Relaxed surfaces of Mn3P2O8 (P21/c)

Miller indices refer to the conventional cell with roughly a = 6.2 Å, b = 4.8 Å, c = 10.6 Å, beta = 90.5°. A slab's termination, or an adsorbate's site, needn't be the most stable one. Unless it was free, the lattice is the bulk crystal's, which may come from another functional.

A (100) slab (12 Mn, 32 O and 8 P atoms), relaxed in r2SCAN+U:
52
Lattice="4.8954 0 0 0 10.5996 0 0 0 25.7616" pbc="T T F"
O 3.257 2.08 7.219
O 4.086 7.379 7.219
O 4.144 4.978 8.182
O 3.198 10.278 8.182
P 2.724 1.149 8.285
Mn 4.827 2.996 8.264
P 4.619 6.449 8.286
Mn 2.516 8.296 8.264
O 1.19 1.217 8.424
O 1.257 6.517 8.424
O 3.457 1.658 9.617
O 3.886 6.958 9.617
Mn 4.856 0 9.757
Mn 2.487 5.3 9.757
O 1.087 3.609 9.999
O 1.36 8.909 9.998
O 3.738 4.148 11.12
O 3.605 9.448 11.12
O 1.545 0.362 11.334
P 0.366 4.224 11.261
O 0.902 5.662 11.334
P 2.082 9.524 11.261
Mn 2.516 2.272 11.448
Mn 4.827 7.572 11.447
O 0.872 3.353 12.423
O 1.575 8.653 12.422
O 3.32 1.882 13.339
O 4.023 7.182 13.339
Mn 0.068 2.963 14.314
Mn 2.38 8.263 14.314
O 3.993 4.873 14.427
O 3.35 10.172 14.427
P 2.814 1.011 14.501
P 4.53 6.311 14.501
O 1.29 1.087 14.642
O 1.158 6.387 14.642
O 3.535 1.626 15.763
O 3.808 6.926 15.763
Mn 2.409 5.235 16.005
Mn 0.039 10.535 16.005
O 1.01 3.577 16.145
O 1.439 8.877 16.145
O 3.638 4.018 17.337
O 3.706 9.318 17.337
Mn 2.379 2.239 17.498
P 0.277 4.086 17.476
Mn 0.069 7.539 17.498
P 2.171 9.386 17.476
O 1.697 0.257 17.58
O 0.751 5.557 17.579
O 0.81 3.155 18.543
O 1.638 8.455 18.543

A (10-2) slab (18 Mn, 48 O and 12 P atoms), relaxed in r2SCAN+U:
78
Lattice="4.8954 0 0 0 16.3819 0 0 0 24.8369" pbc="T T F"
O 3.29 7.879 7.109
O 4.053 16.07 7.109
O 1.193 5.401 7.312
O 1.254 13.592 7.313
Mn 4.793 3.789 7.693
Mn 2.549 11.98 7.694
O 3.989 2.051 8.03
O 3.354 10.242 8.03
Mn 0.023 7.048 8.102
Mn 2.424 15.239 8.102
P 4.55 0.605 8.202
P 2.793 8.796 8.202
O 1.185 0.648 8.326
O 1.263 8.839 8.326
O 3.529 5.23 8.418
O 3.814 13.421 8.419
P 2.015 5.142 8.622
P 0.433 13.333 8.623
O 1.577 3.704 9.001
O 0.871 11.896 9.003
O 3.844 0.148 9.539
O 3.499 8.339 9.539
O 1.517 6.193 9.621
O 0.931 14.384 9.621
Mn 2.405 1.889 9.684
Mn 0.042 10.08 9.684
O 3.354 3.119 11.154
Mn 2.533 7.232 11.183
O 3.989 11.31 11.154
Mn 4.81 15.423 11.183
O 1.358 0.878 11.285
O 1.09 9.069 11.285
O 3.334 5.505 12.071
O 4.009 13.696 12.071
P 2.813 4.074 12.24
P 4.53 12.265 12.24
Mn 0 2.222 12.418
O 1.291 4.013 12.376
Mn 2.448 10.413 12.418
O 1.156 12.204 12.377
O 3.604 0.432 12.461
O 3.739 8.623 12.46
P 2.082 0.37 12.597
P 0.365 8.561 12.597
O 0.887 7.13 12.766
O 1.561 15.322 12.766
O 3.537 3.567 13.552
O 3.806 11.758 13.552
O 1.541 1.326 13.683
Mn 0.085 5.403 13.653
O 0.907 9.517 13.683
Mn 2.363 13.594 13.654
Mn 2.49 2.555 15.153
O 3.965 6.442 15.216
Mn 4.853 10.746 15.152
O 3.378 14.634 15.216
O 1.051 4.297 15.298
O 1.396 12.488 15.298
O 3.319 0.74 15.836
O 4.025 8.931 15.834
P 4.463 7.493 16.214
P 2.881 15.685 16.215
O 1.082 7.406 16.418
O 1.366 15.597 16.419
O 3.711 3.797 16.511
O 3.633 11.988 16.511
P 0.345 3.84 16.635
P 2.102 12.031 16.635
Mn 2.471 5.588 16.735
Mn 4.872 13.779 16.735
O 0.906 2.394 16.807
O 1.542 10.585 16.807
Mn 0.102 0.656 17.144
Mn 2.346 8.846 17.143
O 3.641 7.235 17.524
O 3.703 15.426 17.524
O 0.842 4.757 17.728
O 1.606 12.947 17.728

A (10-1) slab (12 Mn, 32 O and 8 P atoms), relaxed in r2SCAN+U:
52
Lattice="4.8954 0 0 0 12.3306 0 0 0 25.2703" pbc="T T F"
O 3.275 9.847 7.049
O 3.229 0.064 7.552
P 2.763 10.99 7.908
O 1.136 7.398 8.087
O 1.221 10.941 8.051
Mn 4.848 9.208 8.224
Mn 4.877 0.105 8.837
Mn 4.754 5.978 8.942
O 3.487 7.552 9.126
O 3.49 10.737 9.331
P 1.979 7.535 9.399
O 4.157 1.858 9.783
O 4.076 4.38 9.875
O 1.49 8.792 10.1
O 1.59 6.232 10.166
P 4.645 3.101 10.527
O 1.27 3.149 10.671
O 1.143 12.16 10.68
Mn 2.55 10.291 11.167
Mn 2.536 1.388 11.258
Mn 2.455 4.843 11.459
O 3.908 3.066 11.918
O 3.801 12.117 11.944
P 0.428 12.087 12.085
O 3.431 6.416 12.462
O 3.387 8.976 12.579
O 0.939 10.78 12.696
O 0.984 1.01 12.811
P 2.875 7.67 13.189
O 1.353 7.64 13.329
O 1.46 4.36 13.355
Mn 0.007 2.582 13.815
Mn 0.088 6.04 14.018
Mn 0.102 9.465 14.108
O 3.717 4.277 14.602
O 3.589 7.596 14.594
P 2.197 4.325 14.746
O 4.036 1.192 15.107
O 3.936 10.964 15.174
O 1.627 3.046 15.398
O 1.709 5.567 15.49
O 1.04 9.018 15.943
P 4.425 12.22 15.875
O 1.037 12.203 16.148
Mn 2.305 1.447 16.332
Mn 2.428 7.32 16.438
Mn 2.399 10.549 17.052
O 3.582 0.028 17.187
O 3.667 8.815 17.223
P 0.313 8.765 17.366
O 0.779 7.36 17.722
O 0.825 9.908 18.225
